Relaxed structures: Fm-3m MnO(100) on F-43m InAs(100)

2 cells of MnO(100) on 2 of InAs(100), with [011] along [001]; the film is strained by −1.1% and −3.1% in the plane and +2.3% along its normal. The learned potential PET-MAD placed the film on the substrate, for up to three pairs of terminations. DFT then relaxed up to 6 Å on each side of the interface, with the rest of the substrate held and the rest of the film rigid, and the same atoms of each slab alone.

The interface (16 As, 16 In, 36 Mn and 36 O atoms), relaxed in r2SCAN+rVV10:
104
Lattice="4.3047 4.3047 0 -4.3047 4.3047 0 0 0 56" pbc="T T F"
In -4.298 4.301 6.752
As -1.806 4.308 6.877
As 1.816 4.307 6.877
In -2.152 2.154 8.476
In 2.153 2.156 8.478
As 0 2.145 10.013
As 0 6.464 10.014
In 0 0 11.523
In 0 4.305 11.523
As -2.152 4.305 13.044
As 2.152 4.305 13.044
In -2.152 2.152 14.566
In 2.152 2.152 14.566
As 0 2.152 16.088
As 0 6.457 16.088
In 0 0 17.61
In 0 4.305 17.61
As -2.152 4.305 19.132
As 2.152 4.305 19.132
In -2.152 2.152 20.654
In 2.152 2.152 20.654
As 0 2.152 22.176
As 0 6.457 22.176
In 0 0 23.698
In 0 4.305 23.698
As -2.141 4.302 25.215
As 2.14 4.302 25.214
In -2.154 6.454 26.745
In 2.148 6.454 26.746
As -0.003 1.812 28.323
As -0.003 6.792 28.328
In -0.005 4.301 28.804
Mn 0.011 2.069 31.122
O 0.001 4.301 31.059
Mn 0.002 6.522 31.136
O 2.145 2.149 31.312
Mn -2.18 4.297 31.321
Mn 2.186 4.29 31.315
O 2.145 6.458 31.31
O 4.298 4.306 31.377
O -0.048 2.214 33.516
Mn 2.11 2.192 33.476
O -2.171 4.342 33.476
Mn -0.049 4.34 33.527
O 2.084 4.342 33.478
Mn 4.257 4.339 33.519
O -0.047 6.474 33.507
Mn 2.114 6.495 33.47
Mn -0.09 2.236 35.736
O 4.215 4.388 35.739
Mn -0.089 6.54 35.739
O 2.061 2.235 35.753
Mn -2.245 4.388 35.757
O -0.09 4.389 35.753
Mn 2.06 4.389 35.753
O 2.06 6.541 35.754
O -0.137 2.281 38.003
Mn 2.016 2.281 38.003
O -2.289 4.434 38.003
Mn -0.137 4.434 38.003
O 2.016 4.434 38.003
Mn 4.168 4.434 38.003
O -0.137 6.586 38.003
Mn 2.016 6.586 38.003
Mn -0.181 2.325 40.253
O 1.972 2.325 40.253
Mn -2.333 4.478 40.253
O -0.181 4.478 40.253
Mn 1.972 4.478 40.253
O 4.124 4.478 40.253
Mn -0.181 6.63 40.253
O 1.972 6.63 40.253
O -0.225 2.369 42.503
Mn 1.928 2.369 42.503
O -2.377 4.521 42.503
Mn -0.224 4.521 42.503
O 1.928 4.521 42.503
Mn 4.08 4.521 42.503
O -0.225 6.674 42.503
Mn 1.928 6.674 42.503
Mn -0.268 2.413 44.752
O 1.884 2.413 44.752
Mn -2.421 4.565 44.752
O -0.268 4.565 44.752
Mn 1.884 4.565 44.752
O 4.036 4.565 44.752
Mn -0.268 6.718 44.752
O 1.884 6.718 44.752
O -0.312 2.457 47.002
Mn 1.84 2.457 47.002
O -2.465 4.609 47.002
Mn -0.312 4.609 47.002
O 1.84 4.609 47.002
Mn 3.992 4.609 47.002
O -0.312 6.762 47.002
Mn 1.84 6.762 47.002
Mn -0.356 2.501 49.252
O 1.796 2.501 49.252
Mn -2.509 4.653 49.252
O -0.356 4.653 49.252
Mn 1.796 4.653 49.252
O 3.949 4.653 49.252
Mn -0.356 6.806 49.252
O 1.796 6.805 49.252

The strained slab of Fm-3m MnO(100) alone (36 Mn and 36 O atoms), relaxed in r2SCAN+rVV10:
72
Lattice="4.3047 4.3047 0 -4.3047 4.3047 0 0 0 32" pbc="T T F"
Mn 0.001 2.142 7.021
O 2.145 2.151 7.014
Mn -2.151 4.295 7.021
O -0.008 4.303 7.014
Mn 2.153 4.295 7.021
O 4.297 4.303 7.014
Mn 0.001 6.447 7.021
O 2.145 6.456 7.014
O -0.045 2.188 9.238
Mn 2.107 2.189 9.233
O -2.197 4.34 9.238
Mn -0.045 4.341 9.233
O 2.108 4.34 9.238
Mn 4.259 4.341 9.233
O -0.045 6.493 9.238
Mn 2.107 6.494 9.233
Mn -0.089 2.233 11.496
O 2.063 2.232 11.496
Mn -2.242 4.385 11.496
O -0.089 4.385 11.496
Mn 2.063 4.385 11.496
O 4.216 4.385 11.496
Mn -0.089 6.538 11.496
O 2.063 6.537 11.496
O -0.134 2.278 13.75
Mn 2.018 2.278 13.75
O -2.286 4.43 13.75
Mn -0.134 4.43 13.75
O 2.018 4.43 13.75
Mn 4.17 4.43 13.75
O -0.134 6.583 13.75
Mn 2.018 6.583 13.75
Mn -0.178 2.322 16
O 1.974 2.322 16
Mn -2.33 4.474 16
O -0.178 4.474 16
Mn 1.974 4.474 16
O 4.127 4.474 16
Mn -0.178 6.627 16
O 1.974 6.627 16
O -0.222 2.366 18.25
Mn 1.93 2.366 18.25
O -2.374 4.518 18.25
Mn -0.222 4.518 18.25
O 1.93 4.518 18.25
Mn 4.083 4.518 18.25
O -0.222 6.67 18.25
Mn 1.93 6.67 18.25
Mn -0.266 2.41 20.499
O 1.887 2.41 20.499
Mn -2.418 4.562 20.499
O -0.266 4.562 20.499
Mn 1.887 4.562 20.499
O 4.039 4.562 20.499
Mn -0.266 6.714 20.499
O 1.886 6.714 20.499
O -0.31 2.454 22.749
Mn 1.843 2.454 22.749
O -2.462 4.606 22.749
Mn -0.31 4.606 22.749
O 1.843 4.606 22.749
Mn 3.995 4.606 22.749
O -0.31 6.758 22.749
Mn 1.843 6.758 22.749
Mn -0.354 2.498 24.998
O 1.799 2.498 24.998
Mn -2.506 4.65 24.998
O -0.354 4.65 24.998
Mn 1.799 4.65 24.998
O 3.951 4.65 24.998
Mn -0.354 6.802 24.998
O 1.799 6.802 24.998

The interface (16 As, 16 In, 36 Mn and 36 O atoms), relaxed in r2SCAN+rVV10:
104
Lattice="4.3047 4.3047 0 -4.3047 4.3047 0 0 0 60.48" pbc="T T F"
As 2.148 4.309 7.336
In 2.151 2.656 9.252
In 2.152 5.948 9.266
As 0.004 2.158 10.706
As -0.005 6.462 10.705
In -4.281 4.311 12.254
In -0.024 4.31 12.253
As -2.152 4.305 13.766
As 2.152 4.305 13.766
In -2.152 2.152 15.288
In 2.152 2.152 15.288
As 0 2.152 16.81
As 0 6.457 16.81
In 0 0 18.332
In 0 4.305 18.332
As -2.152 4.305 19.854
As 2.152 4.305 19.854
In -2.152 2.152 21.375
In 2.152 2.152 21.375
As 0 2.152 22.897
As 0 6.457 22.897
In 0 0 24.419
In 0 4.305 24.419
As -2.152 4.305 25.941
As 2.152 4.305 25.941
In 2.152 2.172 27.514
In 2.151 6.449 27.457
As -0.042 2.075 29.053
As 0.041 6.378 29.054
In -3.904 4.206 30.561
In -0.405 4.204 30.562
As -2.155 5.035 32.253
Mn -2.15 4.324 34.862
O -0.02 0.058 35.141
O -2.161 2.19 35.143
Mn 0.007 2.195 35.109
Mn 2.153 4.351 35.129
Mn -0.009 6.498 35.113
O 2.141 2.235 35.178
O -0.001 4.357 35.15
Mn -0.025 0.094 37.318
Mn 2.108 2.225 37.329
Mn -2.198 2.262 37.329
Mn -0.061 4.399 37.327
O -0.052 2.249 37.362
O -2.204 4.4 37.386
O 2.107 4.404 37.369
O -0.043 6.553 37.36
O -0.096 0.144 39.618
O -2.245 2.294 39.616
Mn -0.091 2.293 39.597
O 2.06 2.299 39.614
Mn -2.244 4.446 39.595
O -0.091 4.448 39.612
Mn 2.063 4.446 39.586
Mn -0.091 6.6 39.597
Mn -0.136 0.187 41.856
Mn -2.289 2.339 41.856
O -0.136 2.339 41.856
Mn 2.016 2.339 41.856
O -2.289 4.492 41.856
Mn -0.136 4.492 41.856
O 2.016 4.492 41.856
O -0.136 6.644 41.856
O -0.18 0.231 44.106
O -2.333 2.383 44.106
Mn -0.18 2.383 44.106
O 1.972 2.383 44.106
Mn -2.333 4.535 44.106
O -0.18 4.535 44.106
Mn 1.972 4.535 44.106
Mn -0.18 6.688 44.106
Mn -0.224 0.275 46.355
Mn -2.377 2.427 46.355
O -0.224 2.427 46.355
Mn 1.928 2.427 46.355
O -2.377 4.579 46.355
Mn -0.224 4.579 46.355
O 1.928 4.579 46.355
O -0.224 6.732 46.355
O -0.268 0.319 48.605
O -2.42 2.471 48.605
Mn -0.268 2.471 48.605
O 1.884 2.471 48.605
Mn -2.42 4.623 48.605
O -0.268 4.623 48.605
Mn 1.884 4.623 48.605
Mn -0.268 6.776 48.605
Mn -0.312 0.362 50.855
Mn -2.464 2.515 50.855
O -0.312 2.515 50.855
Mn 1.84 2.515 50.855
O -2.464 4.667 50.855
Mn -0.312 4.667 50.855
O 1.84 4.667 50.855
O -0.312 6.819 50.855
O -0.356 0.406 53.104
O -2.508 2.559 53.104
Mn -0.356 2.559 53.104
O 1.796 2.559 53.104
Mn -2.508 4.711 53.104
O -0.356 4.711 53.104
Mn 1.796 4.711 53.104
Mn -0.356 6.863 53.104
